Relaxed structures: amorphous As13Sb10Te53Se24

A learned potential made each cell by melting and quenching, and DFT then relaxed it at 0 K.

A cell of the glass, with its volume free (As12Sb10Se23Te51), relaxed in r2SCAN+rVV10:
96
Lattice="14.7983 0 0 0 14.7983 0 0 0 14.7983" pbc="T T T"
Te 13.08 3.162 0.379
Sb 8.662 2.786 0.454
Te 5.864 2.545 0.621
Te 9.279 10.137 0.613
Te 13.975 6.21 0.814
Se 13.368 11.963 0.823
Se 2.929 4.948 1.272
As 11.371 8.674 1.307
Te 3.524 12.928 1.547
Te 0.679 2.507 1.943
Te 8.183 5.713 1.918
Te 2.618 8.497 1.921
Sb 4.995 6.901 2.396
Se 8.86 1.191 2.506
As 14.518 14.731 2.499
Te 6.034 13.476 2.744
Te 11.989 0.528 2.958
Te 10.763 6.902 3.159
Te 8.811 11.374 3.182
Sb 6.305 1.749 3.274
Te 0.257 6.216 3.448
Te 3.233 1.509 3.547
Se 6.338 9.014 3.457
Sb 3.453 10.61 3.581
Te 11.56 11.603 3.636
Se 13.606 4.064 4.018
Se 0.937 11.356 3.994
Te 13.217 8.151 4.296
Te 7.347 4.575 4.393
As 2.069 13.287 4.914
As 9.464 2.95 4.999
Se 0.182 14.762 4.956
Te 2.561 3.604 5.252
Te 2.27 8.392 5.434
Te 5.534 13.036 5.479
As 6.883 7.987 5.611
Te 11.727 0.65 5.66
As 0.05 3.148 5.907
Te 4.292 6.659 6.004
Se 9.38 8.784 5.989
Te 8.334 12.747 5.979
Te 11.518 12.408 6.207
Se 8.055 1.405 6.26
Se 10.474 4.2 6.871
Te 0.262 5.604 6.913
As 6.317 2.904 7.081
Se 6.044 9.473 7.303
Se 2.159 12.892 7.328
As 8.649 5.532 7.719
Te 0.735 9.016 7.748
Sb 8.457 10.384 7.699
Te 4.76 0.978 7.988
As 14.689 13.349 7.961
Te 12.004 6.96 8.176
Te 0.276 1.14 8.64
Te 12.123 9.715 8.872
Te 10.814 1.145 9.015
Te 7.431 3.769 9.317
Te 2.901 9.752 9.333
Te 0.844 4.946 9.532
Se 9.933 6.402 9.576
As 13.044 4.688 9.708
Te 10.886 13.191 9.742
As 3.717 2.546 9.855
Te 4.97 6.048 9.996
Se 0.272 12.164 9.99
Sb 5.086 12.507 10.295
Se 7 14.256 10.44
Te 2.097 0.589 10.632
Te 12.807 1.947 10.789
Se 10.464 9.738 10.794
Te 3.258 7.922 11.284
Te 14.32 8.871 11.49
Te 13.046 12.911 11.504
Se 6.479 10.719 11.613
Se 5.241 2.282 11.714
Se 12.7 5.528 11.89
Sb 8.337 12.899 12.218
Te 11.047 3.454 12.441
Se 3.664 13.102 12.42
Sb 5.048 4.782 12.558
Se 7.686 4.828 12.663
Te 1.244 3.703 12.841
Sb 12.071 9.819 12.881
Te 9.498 0.762 13.101
Te 1.101 9.508 13.685
Te 7.988 7.194 13.839
Se 11.277 7.467 13.989
Sb 5.091 11.537 13.953
Te 0.572 12.201 14.046
Te 13.561 0.55 14.27
As 1.621 5.88 14.402
Te 11.371 13.586 14.429
Te 2.206 1.694 14.471
Te 5.391 7.858 14.5
Se 6.993 13.231 14.461

A cell of the glass, with its volume free (As14Sb10Se25Te55), relaxed in r2SCAN+rVV10:
104
Lattice="15.1609 0 0 0 15.1609 0 0 0 15.1609" pbc="T T T"
Sb 0.517 0.936 0.161
Se 7.405 4.931 0.63
As 7.104 1.661 0.651
Te 13.626 4.434 0.668
Te 14.334 7.211 0.714
As 11.928 9.983 0.766
Te 11.484 14.138 0.843
Te 0.693 9.975 0.975
Se 3.406 12.585 1.133
Te 4.042 3.237 1.312
As 3.807 15.019 1.332
Se 7.337 11.667 1.413
Te 3.359 7.237 2.15
Sb 0.84 12.77 2.1
Te 9.141 14.519 2.246
Te 6.097 7.424 2.264
Te 10.097 8.835 2.321
Te 0.548 4.043 2.428
Se 1.628 0.332 2.569
As 10.397 2.847 2.578
Te 12.885 12.654 2.775
Se 10.994 5.246 2.852
Se 12.379 1.605 3.019
Te 5.545 3.141 3.661
Te 5.705 9.733 3.81
Se 13.59 10.07 3.878
As 9.778 10.817 4.024
Te 5.091 13.536 4.069
As 14.088 4.24 4.504
As 9.211 5.544 4.521
Te 13.322 6.791 4.466
Te 0.247 8.579 4.945
Te 9.194 2.924 4.952
Te 3.076 3.524 4.997
Se 1.273 12.263 5.171
Te 7.942 9.392 5.342
Se 14.604 0.468 5.364
Te 6.74 15.138 5.641
Sb 12.294 1.828 5.681
Te 3.273 6.247 5.655
Sb 13.216 13.272 5.741
Sb 2.864 14.202 5.776
Te 11.587 10.359 5.984
Se 11.042 14.721 6.122
Se 0.419 4.021 6.292
Te 5.855 6.492 6.548
Se 10.032 6.712 6.458
Se 3.105 9.514 6.823
Sb 5.518 11.5 7.045
Te 7.934 13.087 7.336
Te 12.414 6.224 7.441
Te 5.799 2.623 7.534
Te 0.439 0.551 7.94
Se 14.387 9.475 7.885
Sb 1.357 11.185 7.955
Se 3.78 13.25 8.062
Te 8.295 1.673 8.272
Te 9.67 10.479 8.313
Te 0.608 6.604 8.502
Te 14.117 13.528 8.684
Te 12.922 2.49 8.929
Te 5.871 5.076 8.912
Sb 3.976 8.623 9.13
Te 1.685 4.038 9.205
Se 6.064 10.229 9.23
Te 11.696 0.216 9.483
Sb 6.681 14.965 9.722
Te 11.486 11.76 9.914
Te 11.474 6.652 10.213
Te 13.512 9.841 10.34
Se 2.197 10.112 10.276
As 10.345 4.288 10.657
Te 1.621 0.57 10.897
Te 0.487 7.547 11.119
Te 3.126 4.54 11.45
Se 1.281 13.283 11.375
Te 8.816 14.295 11.473
Se 6.17 1.815 11.558
As 8.51 1.787 11.754
Te 13.927 5.5 11.889
Te 4.401 12.629 11.911
Se 8.47 5.105 12.048
Te 12.655 14.629 12.122
Te 14.472 1.554 12.275
Se 11.594 3.404 12.494
Se 6.4 7.594 12.57
Te 9.647 9.321 12.602
Te 6.848 11.754 12.935
Te 4.044 8.735 13.035
Te 1.007 4.153 13.289
Te 1.308 10.346 13.484
As 2.39 12.976 13.682
Se 2.906 0.581 14.239
Te 12.202 8.052 14.163
Te 10.653 11.528 14.189
Sb 9.714 4.681 14.285
As 7.878 8.334 14.332
Te 9.33 1.805 14.368
As 5.9 3.478 14.623
Te 3.066 6.676 14.592
Se 6.15 14.895 14.692
Se 14.921 13.65 14.915
As 6.254 10.179 14.964
As 8.052 13.386 15.053

A cell of the glass, with its volume free (As12Sb10Se23Te51), relaxed in r2SCAN+rVV10:
96
Lattice="14.6801 0 0 0 14.6801 0 0 0 14.6801" pbc="T T T"
Te 12.493 6.761 0.026
Se 4.371 10.465 0.036
Se 8.861 14.487 0.058
Se 2.5 3.434 0.618
Te 0.308 10.414 1.14
Te 9.57 3.643 1.151
Te 9.745 6.395 1.195
Sb 6.933 13.314 1.287
Se 5.085 0.637 1.516
Te 12.754 0.801 1.529
Te 10.339 9.905 1.548
Se 1.627 6.954 1.643
Se 13.692 4.014 1.918
Te 11.63 12.941 1.897
Te 7.065 7.856 2.083
Te 0.817 14.166 2.395
Se 5.946 4.202 2.484
Sb 13.671 6.668 2.658
As 2.462 10.165 2.727
Te 3.198 12.662 2.917
Sb 3.326 4.598 2.957
As 13.644 11.671 3.132
Sb 11.563 3.088 3.168
As 5.791 1.968 3.401
Te 8.481 14.12 3.487
Te 12.141 9.438 3.684
Te 4.909 7.514 3.85
Te 11.184 5.936 4.14
Se 3.47 2.205 4.194
Te 8.377 9.6 4.178
Te 5.742 10.585 4.332
Te 0.281 3.5 4.606
Se 1.34 10.024 4.896
Te 6.691 13.171 5.368
Te 6.831 5.704 5.503
Te 1.881 7.597 5.571
Te 8.702 3.286 5.781
As 12.749 12.405 5.929
Te 14.443 14.362 5.905
Te 13.216 5.278 6.054
Te 3.772 4.277 6.502
Te 8.825 11.293 6.624
Te 6.163 1.452 6.659
As 9.764 7.505 6.923
Te 10.684 13.806 6.893
Te 12.449 1.363 7.071
Te 3.956 12.411 7.216
Te 1.206 3.441 7.329
Te 13.116 8.901 7.405
Te 3.612 0.41 7.489
Sb 3.643 8.61 7.553
Te 7.303 7.197 7.82
Se 13.759 11.309 7.894
Se 10.568 9.562 7.961
Te 9.599 2.303 8.252
As 7.735 0.435 8.643
Te 11.118 5.95 8.596
Te 4.013 6.065 8.684
Te 6.105 11.77 8.952
Se 1.838 9.422 9.324
Se 6.996 4.023 9.691
Te 13.461 2.701 9.779
Te 1.205 13.809 9.936
Se 14.282 6.609 10.202
Te 6.141 1.512 10.478
Te 8.785 10.902 10.47
Se 9.914 0.333 10.615
Te 11.914 11.732 10.645
As 1.829 7.471 10.718
Te 11.251 7.545 10.974
As 8.973 4.153 11.095
Te 8.601 8.236 11.227
Se 5.114 9.139 11.321
Te 5.338 13.343 11.258
As 1.847 1.182 11.436
Te 14.644 11.836 11.416
As 12.45 0.955 11.573
Sb 5.647 5.635 11.643
Se 3.729 3.87 11.761
Te 14.341 4.594 11.801
As 8.997 1.887 12.199
Sb 3.279 10.63 12.345
Se 1.475 8.643 12.842
As 8.894 12.655 12.865
Se 11.279 2.418 13.073
Se 7.702 4.868 13.076
Se 11.343 12.406 13.121
Te 3.579 0.224 13.242
Te 14.668 1.234 13.335
Sb 6.148 8.806 13.78
Te 11.938 9.477 13.891
Sb 4.711 2.762 13.999
Sb 2.173 5.975 14.007
Se 4.771 6.393 14.272
Se 8.129 10.915 14.323
Te 0.454 13.061 14.432

A cell of the glass, with its volume free (As14Sb10Se25Te55), relaxed in r2SCAN+rVV10:
104
Lattice="15.115 0 0 0 15.115 0 0 0 15.115" pbc="T T T"
As 9.515 2.37 0.181
Se 2.033 9.242 0.243
Te 0.098 2.213 0.285
Te 11.467 5.12 0.568
Se 5.424 7.332 0.565
Te 0.871 14.647 0.623
As 6.562 0.329 1.129
Se 6.221 13.073 1.31
Te 7.648 3.647 1.65
As 4.755 9.362 1.633
Te 10.305 13.199 1.692
Te 3.487 0.628 2.036
As 1.869 3.31 2.053
Te 0.419 5.568 2.308
Se 2.893 11.922 2.293
As 14.157 11.493 2.357
Te 11.7 1.532 2.485
Te 7.335 9.643 2.584
Te 14.582 14.032 3.035
Te 11.627 11.204 3.099
Te 11.712 4.476 3.234
Te 7.615 1.221 3.447
Te 8.144 7.08 3.377
Te 11.548 7.469 3.422
Te 3.477 8.107 3.599
As 1.758 10.232 3.617
Te 4.83 4.59 3.88
Se 1.387 2.087 4.133
Te 4.838 1.855 4.229
Te 14.049 8.479 4.293
Sb 2.743 13.59 4.359
Te 10.818 0.012 4.594
Se 5.381 13.526 4.693
Te 8.382 11.366 5.292
Sb 5.444 10.854 5.432
Te 12.745 13.216 5.512
Te 0 3.523 5.728
Se 2.35 11.216 5.726
Se 8.509 7.021 5.863
Se 9.569 3.364 5.979
Te 1.63 5.781 6.106
Te 10.949 7.999 6.185
As 14.321 6.852 6.366
Te 4.741 8.007 6.385
As 11.897 2.922 6.605
Te 5.658 4.957 6.699
Se 6.22 2.407 7.106
Te 8.73 13.33 7.299
Te 14.103 14.907 7.337
As 8.503 1.756 7.351
Sb 5.569 14.104 7.46
Te 2.649 14.181 7.836
Te 2.726 1.802 7.936
Se 5.412 11.533 8.013
Te 14.677 8.832 8.122
Se 12.29 4.668 8.18
Te 11.739 0.834 8.279
Sb 8.444 10.715 8.385
Se 11.212 10.675 8.554
Se 8.995 5.524 8.881
Te 2.202 8.362 8.897
Te 10.112 7.912 9.164
Te 5.702 8.187 9.183
As 0.748 5.074 9.83
Te 6.539 5.639 9.762
Te 8.794 2.532 9.907
Te 4.244 1.925 10.337
As 0.516 12.392 10.281
Te 5.539 14.501 10.446
Te 12.863 7.175 10.471
Sb 12.291 3.18 10.556
Se 14.923 2.978 10.66
Se 2.938 4.571 10.721
Se 11.557 13.793 10.734
Te 8.325 14.984 10.715
Sb 11.387 11.205 11.097
Se 2.66 11.55 11.141
Te 8.144 11.321 11.327
Se 14.153 10.953 11.509
Sb 1.589 8.816 11.634
Te 0.475 14.679 11.621
Se 0.084 6.425 11.732
Te 11.473 5.413 12.181
Se 3.904 7.822 12.277
Te 8.181 8.898 12.751
Sb 13.061 14.228 12.834
Te 2.007 3.316 12.999
Te 6.038 2.03 13.234
As 8.423 3.26 13.156
Te 12.254 1.722 13.27
Se 11.665 8.62 13.655
Se 3.957 14.296 13.713
Se 5.046 10.855 13.817
Sb 2.666 11.975 13.803
As 6.032 13.056 14.003
Te 9.701 11.983 14.338
Te 4.317 3.887 14.427
Te 7.956 5.475 14.372
Sb 3.058 7.01 14.594
Te 13.956 8.778 14.904
As 9.699 9.41 14.863
Te 14.012 11.565 14.863
Se 8.71 0.11 15.039
Te 14.242 5.355 15.021

A cell of the glass, with its volume free (As12Sb10Se23Te51), relaxed in r2SCAN+rVV10:
96
Lattice="14.6728 0 0 0 14.6728 0 0 0 14.6728" pbc="T T T"
Te 2.556 9.856 0.381
As 3.877 2.478 0.516
Te 13.588 14.29 0.587
Te 9.244 0.423 0.737
Te 13.037 7.984 0.742
Sb 6.635 9.025 0.718
Te 5.006 0.137 0.978
Te 6.681 5.586 0.979
Se 9.282 8.462 1.087
Se 6.851 11.659 1.102
Te 14.112 4.266 1.278
Te 1.744 7.252 1.264
Te 12.792 10.667 1.253
Sb 9.889 11.215 1.415
Te 9.178 4.629 2.017
Te 12.941 1.935 2.24
Te 4.995 3.93 2.562
Sb 7.858 2.091 2.722
Te 11.069 13.729 2.87
Te 1.485 4.601 3.145
Te 1.345 1.589 3.183
Se 6.172 8.814 3.239
Se 4.027 11.834 3.189
Te 0.962 13.387 3.156
As 6.371 11.409 3.518
Sb 8.952 8.088 3.726
Se 3.843 1.401 3.898
Se 6.87 14.208 4.003
Te 11.86 7.544 4.109
Se 9.436 10.665 4.05
Te 3.173 7.57 4.222
Sb 12.381 10.41 4.379
Se 0.397 10.006 4.459
As 0.555 7.635 4.624
Se 9.475 1.916 4.779
Te 13.015 13.657 5.112
Te 6.334 5.625 5.212
Se 13.252 4.171 5.343
Sb 3.259 10.693 5.476
As 8.764 14.332 5.484
Te 1.676 13.144 5.865
Te 3.72 2.54 6.408
Sb 4.99 14.045 6.427
Te 6.437 3.151 6.474
Se 9.706 5.32 6.481
Se 5.595 11.415 6.574
Te 4.195 6.899 6.808
As 11.387 3.707 6.901
Se 8.922 8.953 6.917
Te 0.39 1.635 7.04
Sb 11.193 7.484 7.083
Se 12.075 10.298 7.124
As 14.655 4.41 7.316
Te 0.244 7.567 7.276
As 14.413 10.202 7.592
Te 11.625 13.551 7.558
Te 7.408 0.079 7.796
Te 2.938 9.089 8.536
Se 12.742 4.721 8.741
Te 12.365 1.204 8.879
Te 6.846 6.459 8.958
Te 3.858 3.934 9.241
Te 3.743 14.057 9.198
Te 1.023 0.12 9.281
As 8.418 8.73 9.275
Te 5.341 10.22 9.343
Se 10.491 7.756 9.927
Se 14.051 9.739 9.943
Se 9.415 11.674 9.889
Se 8.012 4.413 9.952
Te 1.541 5.332 10.195
Te 10.102 1.195 10.543
Te 4.299 1.811 11.064
Sb 11.418 10.306 11.175
Te 1.651 11.43 11.322
As 5.549 6.769 11.464
Te 13.128 12.684 11.725
Se 5.117 9.115 11.763
As 8.82 12.568 12.073
Te 13.562 2.478 12.233
Se 6.328 12.426 12.224
As 8.597 4.894 12.277
Te 11.063 5.807 12.323
Se 7.706 7.103 12.474
Sb 1.901 8.842 12.503
Te 1.076 4.249 12.665
Te 13.685 8.266 12.692
Te 11.455 14.636 12.741
As 5.597 14.558 13.008
Se 9.428 10.495 13.15
Te 7.806 1.367 13.153
Te 5.328 3.568 13.249
Te 0.941 0.405 13.489
Te 2.796 12.852 13.458
Te 11.602 3.627 13.938
Te 3.766 6.038 14.051

A cell of the glass, with its volume free (As14Sb10Se25Te55), relaxed in r2SCAN+rVV10:
104
Lattice="15.1496 0 0 0 15.1496 0 0 0 15.1496" pbc="T T T"
Te 1.745 9.797 0.012
Te 3.345 2.965 0.082
Se 6.978 4.432 0.086
As 14.418 8.893 0.055
As 9.359 6.198 0.311
Sb 2.531 12.545 0.68
Te 13.04 13.605 0.732
Te 9.476 0.3 0.95
Se 5.016 14.433 0.886
Se 4.539 6.976 1.079
Se 5.675 10.756 1.449
As 5.048 4.669 1.47
Te 0.506 5.789 1.518
As 6.824 12.941 1.461
Te 0.194 1.862 1.808
Te 8.975 8.367 1.869
Se 13.252 9.846 1.99
Se 0.087 13.156 2.038
Te 9.46 2.813 2.28
As 12.809 2.285 2.527
Te 10.077 12.12 2.771
As 15.05 10.914 3.125
Se 3.135 11.984 3.215
Te 13.562 6.183 3.264
Te 2.486 5.255 3.422
Te 7 2.41 3.539
Sb 4.292 14.29 3.641
Se 6.745 13.308 3.866
Te 12.677 15.043 3.903
Se 1.014 0.84 3.985
Te 9.414 5.706 4.054
Te 9.891 14.542 4.138
Te 6.705 6.157 4.507
Te 13.409 3.729 4.628
Se 2.809 8.429 4.813
Se 4.208 2.24 5.038
Se 6.831 10.083 5.001
As 13.639 11.71 5
Sb 1.672 3.094 5.337
Se 10.782 9.191 5.362
Sb 9.201 11.214 5.393
Sb 1.242 6.737 6.047
Se 0.361 12.866 5.98
Se 14.233 9.619 6.083
Sb 7.127 3.418 6.284
Te 9.845 4.167 6.385
Te 13.189 0.9 6.523
Te 6.904 8.053 6.498
Te 3.212 10.278 6.512
Se 7.278 0.766 6.567
Te 3.921 13.798 6.631
Se 12.593 6.484 6.769
Se 3.21 5.253 6.989
As 4.432 1.218 7.245
As 0.705 10.842 7.404
Te 10.737 1.054 7.686
Sb 10.572 7.873 7.659
Te 6.673 12.777 7.84
Se 2.035 1.63 7.963
Se 14.731 4.214 8.034
Se 0.981 8.015 8.365
Te 9.404 11.99 8.746
Te 12.963 12.856 8.802
Sb 1.955 4.059 9.008
Sb 13.951 6.66 8.988
Te 7.349 0.366 9.17
Te 5.041 10.583 9.267
Te 12.338 9.342 9.373
Te 2.695 12.405 9.495
As 10.811 14.179 9.515
Te 0.029 14.423 9.504
Te 7.788 3.059 9.921
Te 5.095 3.826 10
Te 6.734 6.901 10.12
Te 8.168 9.298 10.095
Te 10.346 5.744 10.31
Te 4.118 7.779 10.283
Te 11.544 3.337 10.999
Se 4.098 1.825 11.267
Te 11.736 7.867 11.801
Te 6.22 10.909 11.886
Te 2.004 11.076 11.941
Sb 14.453 13.278 11.983
As 13.959 5.288 12.109
Te 10.031 12.034 12.23
Se 0.528 6.986 12.286
Se 12.619 0.001 12.468
Te 0.283 3.096 12.531
Te 7.886 13.715 12.674
Te 4.088 12.525 13.045
As 6.554 5.593 13.09
Te 2.207 5.133 13.314
Se 8.534 6.966 13.336
Te 13.084 10.351 13.349
Te 8.815 1.078 13.476
Te 5.215 1.767 13.525
Te 4.501 7.317 13.636
Te 1.09 14.747 13.68
Te 11.321 3.259 13.771
As 13.897 0.627 14.432
As 13.274 4.906 14.479
Te 10.451 10.495 14.571
Te 11.828 7.088 14.887
Te 7.383 9.644 15.05
